Relaxed crystal structures

Mn2NiPd7 (Cmmm), relaxed in PBE:
{"group": "Cmmm", "cell": {"a": 3.917, "b": 19.58, "c": 3.833}, "sites": [["Ni", "2a", 0, 0, 0], ["Pd", "2c", 0.5, 0, 0.5], ["Mn", "4i", 0, 0.4027, 0], ["Pd", "4j", 0, 0.0958, 0.5], ["Pd", "4i", 0, 0.1973, 0], ["Pd", "4j", 0, 0.3027, 0.5]]}
